Relaxed surfaces of Zr2Se (P63/mmc)

Miller indices refer to the conventional cell with roughly a = 3.5 Å, c = 12.4 Å. A slab's termination, or an adsorbate's site, needn't be the most stable one. Unless it was free, the lattice is the bulk crystal's, which may come from another functional.

A (0001) slab (4 Se and 8 Zr atoms), relaxed in RPBE:
12
Lattice="3.53 0 0 0 6.1142 0 0 0 27.4607" pbc="T T F"
Se 0 6.014 7.668
Zr 1.765 1.034 9.378
Zr 0 4.077 9.472
Zr 0 2.05 11.81
Zr 1.765 5.14 11.811
Se 0 0.029 13.745
Se 1.765 3.087 13.716
Zr 0 2.083 15.65
Zr 1.765 5.107 15.651
Zr 1.765 1.019 17.989
Zr 0 4.091 18.083
Se 1.765 2.956 19.793

A (0001) slab with H added as an adsorbate (1 H, 8 Se and 16 Zr atoms), relaxed in RPBE with the first 14 atoms held:
25
Lattice="3.53 6.1142 0 -3.53 6.1142 0 0 0 27.4607" pbc="T T F"
Se 0 6.014 6.418
Se 0 12.128 6.418
Zr -1.765 7.148 8.128
Zr 1.765 7.148 8.128
Zr 0 4.077 8.222
Zr 0 10.191 8.222
Zr 0 2.05 10.56
Zr -1.765 5.14 10.561
Zr 1.765 5.14 10.561
Zr 0 8.164 10.56
Se 0 0.029 12.495
Se -1.765 3.087 12.466
Se 1.765 3.087 12.466
Se 0 6.144 12.495
Zr 0.004 2.085 14.412
Zr -1.765 5.11 14.355
Zr 1.765 5.102 14.399
Zr -0.004 8.2 14.412
H -1.765 5.108 16.403
Zr -1.765 7.17 16.749
Zr 0.03 4.079 16.846
Zr 1.765 7.112 16.75
Zr -0.03 10.193 16.846
Se -1.765 9.084 18.565
Se 1.765 9.082 18.551

A (0001) slab with H added as an adsorbate (1 H, 8 Se and 16 Zr atoms), relaxed in RPBE with the first 14 atoms held:
25
Lattice="3.53 6.1142 0 -3.53 6.1142 0 0 0 27.4607" pbc="T T F"
Se 0 6.014 6.418
Se 0 12.128 6.418
Zr -1.765 7.148 8.128
Zr 1.765 7.148 8.128
Zr 0 4.077 8.222
Zr 0 10.191 8.222
Zr 0 2.05 10.56
Zr -1.765 5.14 10.561
Zr 1.765 5.14 10.561
Zr 0 8.164 10.56
Se 0 0.029 12.495
Se -1.765 3.087 12.466
Se 1.765 3.087 12.466
Se 0 6.144 12.495
Zr 0 2.088 14.378
Zr -1.768 5.108 14.403
Zr 1.768 5.107 14.403
Zr 0 8.194 14.402
Zr 0.001 4.081 16.816
Zr -1.828 7.149 16.76
Zr 1.828 7.146 16.758
Zr 0.003 10.232 16.886
H -0.001 0.049 17.653
Se -1.788 9.114 18.569
Se 1.794 9.105 18.569
